Relaxed crystal structures

Pb2CuF6 (Cmce), relaxed in r2SCAN:
{"group": "Cmce", "cell": {"a": 15.484, "b": 5.6, "c": 5.679}, "sites": [["Cu", "4a", 0, 0, 0], ["Pb", "8d", 0.3468, 0, 0], ["F", "8d", 0.1232, 0, 0], ["F", "8f", 0, 0.2998, 0.1598], ["F", "8e", 0.25, 0.2479, 0.25]]}

Ca3CuO2F4 (P4/mmm), relaxed in r2SCAN:
{"group": "P4/mmm", "cell": {"a": 3.839, "c": 17.221}, "sites": [["Ca", "1c", 0.5, 0.5, 0], ["Cu", "2g", 0, 0, 0.0895], ["O", "4i", 0, 0.5, 0.092], ["Ca", "2h", 0.5, 0.5, 0.1843], ["F", "4i", 0, 0.5, 0.2629], ["Ca", "2g", 0, 0, 0.3419], ["F", "4i", 0, 0.5, 0.421], ["Ca", "1d", 0.5, 0.5, 0.5]]}

Li4CuOF4 (P4/nmm), relaxed in r2SCAN:
{"group": "P4/nmm", "origin": 2, "cell": {"a": 2.786, "c": 21.579}, "sites": [["Cu", "2c", 0.25, 0.25, 0.0611], ["F", "2c", 0.25, 0.25, 0.1737], ["Li", "2c", 0.25, 0.25, 0.2669], ["F", "2c", 0.25, 0.25, 0.3601], ["Li", "2c", 0.25, 0.25, 0.4534], ["F", "2c", 0.25, 0.25, 0.5466], ["Li", "2c", 0.25, 0.25, 0.6399], ["F", "2c", 0.25, 0.25, 0.7333], ["Li", "2c", 0.25, 0.25, 0.827], ["O", "2c", 0.25, 0.25, 0.9358]]}

K4CuOF4 (P4/nmm), relaxed in r2SCAN:
{"group": "P4/nmm", "origin": 2, "cell": {"a": 3.788, "c": 23.975}, "sites": [["O", "2a", 0.75, 0.25, 0], ["Cu", "2c", 0.25, 0.25, 0.0184], ["F", "2c", 0.25, 0.25, 0.1143], ["K", "2c", 0.25, 0.25, 0.2237], ["F", "2c", 0.25, 0.25, 0.3342], ["K", "2c", 0.25, 0.25, 0.4447], ["F", "2c", 0.25, 0.25, 0.5554], ["K", "2c", 0.25, 0.25, 0.6661], ["F", "2c", 0.25, 0.25, 0.7771], ["K", "2c", 0.25, 0.25, 0.8882]]}
